Relaxed point defects in Pr2O2S (P-3m1)

Each is one defect in a periodic cell, named by the atoms that it adds and removes. Nearby atoms may have rearranged, and its site needn't be the most stable one. Unless it was free, the lattice is the bulk crystal's, which may come from another functional.

Pr in place of one S atom (O20Pr21S9, charge +2, atomic moments summing to 1.6 μB), relaxed in r2SCAN:
50
Lattice="6.0207 3.476 6.8954 -4.0138 6.9521 6.8954 -4.0138 -6.9521 6.8954" pbc="T T T"
O 1.992 1.222 2.659
O -2.008 -1.205 4.369
O -0.028 2.351 4.371
Pr -1.983 1.127 4.978
Pr 1.973 1.249 5.053
S -2.045 -3.463 6.888
S -4.007 -0.009 6.939
S -0.019 0.001 6.929
S -1.953 3.39 6.909
S 1.995 3.47 6.898
Pr -3.338 5.828 6.884
Pr 2.07 5.675 8.729
Pr 1.979 -1.158 8.804
Pr -3.967 2.369 8.8
Pr -4.017 -4.607 8.874
Pr -2.063 -1.139 8.856
Pr -0.018 2.264 8.876
Pr 3.904 2.313 8.934
O -3.867 4.89 9.281
Pr -1.668 5.886 9.256
O -0.034 -2.267 9.422
O 4.063 4.597 9.429
O -4.126 -2.275 9.504
O 1.987 1.132 9.492
O -2.041 1.156 9.493
O 0.138 4.512 9.554
O 1.992 -1.183 11.211
O -4.012 2.441 11.178
O 2.047 5.624 11.156
O -2.068 -1.165 11.26
O -0.031 2.252 11.294
O -6.317 -1.126 11.396
Pr 1.744 7.879 11.435
O -1.912 5.818 11.508
Pr -5.988 1.309 11.73
Pr -0.037 -2.309 11.809
Pr -4.083 -2.308 11.87
Pr 1.98 1.118 11.902
Pr -2.037 1.152 11.879
Pr -3.987 4.699 11.893
Pr 0.078 4.514 11.975
S -4.268 -0.027 13.77
S 0.003 -0.023 13.78
S -2.03 3.477 13.797
S 0.154 7.128 13.799
Pr -4.099 2.394 15.635
Pr -0.06 2.329 15.705
O -2.082 1.09 16.079
O 0.031 4.665 16.294
O -4.082 2.358 18.026

Pr in place of one S atom (O20Pr21S9, charge +4, atomic moments summing to 0.4 μB), loosely relaxed in r2SCAN:
50
Lattice="6.0207 3.476 6.8954 -4.0138 6.9521 6.8954 -4.0138 -6.9521 6.8954" pbc="T T T"
O 1.853 1.027 2.453
O -1.985 -1.205 4.332
O -0.013 2.381 4.359
Pr -1.981 1.124 4.946
Pr 1.939 1.224 5.041
S -2.081 -3.523 6.878
S -3.973 -0.018 6.925
S -0.047 0.032 6.915
S 1.998 3.482 6.867
S -2.026 3.584 6.854
Pr -2.949 6.227 6.872
Pr -3.957 2.414 8.711
Pr 1.952 -1.159 8.759
Pr -2.059 -1.118 8.84
Pr 2.083 5.7 8.756
Pr -4.072 -4.51 8.9
Pr 0.016 2.258 8.862
Pr 3.924 2.306 8.871
O -3.844 4.995 9.095
O -0.058 -2.308 9.404
O -2.033 1.191 9.44
O 4.074 4.611 9.414
Pr -1.662 5.701 9.395
O -4.173 -2.226 9.533
O 1.991 1.135 9.46
O 0.202 4.488 9.605
O -3.976 2.551 11.083
O 1.992 -1.181 11.173
O -2.042 -1.146 11.238
O 2.054 5.693 11.191
O -0.025 2.244 11.283
O -1.896 5.764 11.549
O -6.433 -0.962 11.557
Pr -5.931 1.442 11.581
Pr 1.757 7.9 11.565
Pr -0.042 -2.307 11.769
Pr -2.025 1.183 11.828
Pr -4.008 -2.296 11.877
Pr 1.983 1.129 11.866
Pr 0.125 4.49 12.043
Pr -4.026 4.717 11.98
S -4.222 0.009 13.765
S -0.007 -0.017 13.77
S -2.066 3.432 13.805
S 0.046 7.059 13.779
Pr -4.122 2.342 15.646
Pr -0.088 2.344 15.648
O -2.089 1.083 16.212
O 0.05 4.679 16.219
O -4.139 2.292 18.025

Pr in place of one S atom (O20Pr21S9, charge -2, atomic moments summing to 0.5 μB), loosely relaxed in r2SCAN:
50
Lattice="6.0207 3.476 6.8954 -4.0138 6.9521 6.8954 -4.0138 -6.9521 6.8954" pbc="T T T"
O -0.017 2.358 4.326
O -2.178 -1.109 4.409
Pr -1.999 1.193 4.965
Pr 2.026 1.266 4.975
S -1.997 3.508 6.73
S -2.022 -3.493 6.838
S 1.918 3.555 6.841
S -0.022 0.028 6.86
Pr -4.055 5.084 7.835
Pr -4.046 -4.72 8.828
Pr -2.004 -1.216 8.778
Pr 1.991 -1.109 8.818
Pr 1.96 5.867 8.798
Pr -4.042 2.173 8.887
Pr -0.2 2.364 8.856
Pr 3.601 2.515 8.976
Pr -1.63 6.077 9.024
O -4.018 -2.32 9.401
O 0.01 -2.273 9.429
O -1.961 -5.522 9.49
O -2.058 1.036 9.452
O 1.772 1.167 9.498
O 0.173 4.545 9.482
O 3.927 4.805 9.486
O -2.786 4.03 9.635
O -6.031 -1.151 11.155
O -2.01 -1.168 11.199
O 1.967 -1.172 11.246
O 2.025 5.804 11.235
O -4.107 2.195 11.253
O -0.085 2.32 11.266
O -1.932 5.951 11.375
Pr -3.992 4.695 11.554
Pr 1.99 8.085 11.631
Pr -4.035 -2.296 11.784
Pr -2.054 1.179 11.845
Pr -0.01 4.659 11.844
Pr -0.036 -2.275 11.852
Pr -6.079 1.145 11.853
Pr 1.936 1.143 11.885
S -4.001 0.044 13.726
S -2.033 3.529 13.729
S -0.054 6.962 13.734
S -0.017 -0.004 13.769
S 1.99 3.488 13.77
Pr 0.027 2.338 15.649
Pr -3.98 2.385 15.679
O -1.934 1.243 16.228
O -0.093 4.596 16.33
O -3.931 2.433 18.144

Pr in place of one S atom (O20Pr21S9, charge -4, atomic moments summing to 1.6 μB), loosely relaxed in r2SCAN:
50
Lattice="6.0207 3.476 6.8954 -4.0138 6.9521 6.8954 -4.0138 -6.9521 6.8954" pbc="T T T"
O 0 2.358 4.328
O -2.096 -1.131 4.468
Pr -2.017 1.196 4.953
Pr 2.013 1.258 4.966
S -1.967 3.486 6.722
S -2.02 -3.491 6.837
S -0.029 0.036 6.843
S 1.925 3.57 6.826
Pr -4.116 4.973 7.894
Pr -4.025 -4.711 8.807
Pr -2.05 -1.168 8.794
Pr 1.966 -1.121 8.805
Pr 1.942 5.859 8.827
Pr -4.043 2.063 8.913
Pr -0.116 2.405 8.854
Pr 3.552 2.611 9.038
Pr -1.679 6.084 8.993
O -4.011 -2.399 9.395
O -0.016 -2.282 9.429
O -1.914 1.075 9.448
O -1.958 -5.516 9.482
O 1.756 1.074 9.477
O 0.084 4.626 9.465
O 3.971 4.888 9.483
O -2.786 3.995 9.646
O -6.047 -1.175 11.176
O -1.991 -1.178 11.205
O 2.01 5.85 11.247
O 1.963 -1.178 11.26
O -4.106 2.224 11.289
O -0.086 2.326 11.272
O -1.935 5.958 11.353
Pr -3.989 4.686 11.552
Pr 1.985 8.113 11.658
Pr -4.031 -2.282 11.772
Pr -6.064 1.14 11.836
Pr -2.057 1.177 11.815
Pr 1.95 1.175 11.843
Pr 0.002 4.654 11.814
Pr -0.024 -2.273 11.852
S -3.997 0.043 13.722
S -2.019 3.509 13.72
S 1.989 3.474 13.734
S -0.091 6.911 13.712
S -0.021 0.016 13.754
Pr -3.972 2.375 15.68
Pr 0.078 2.351 15.672
O -1.923 1.261 16.247
O -0.178 4.598 16.337
O -3.949 2.437 18.134
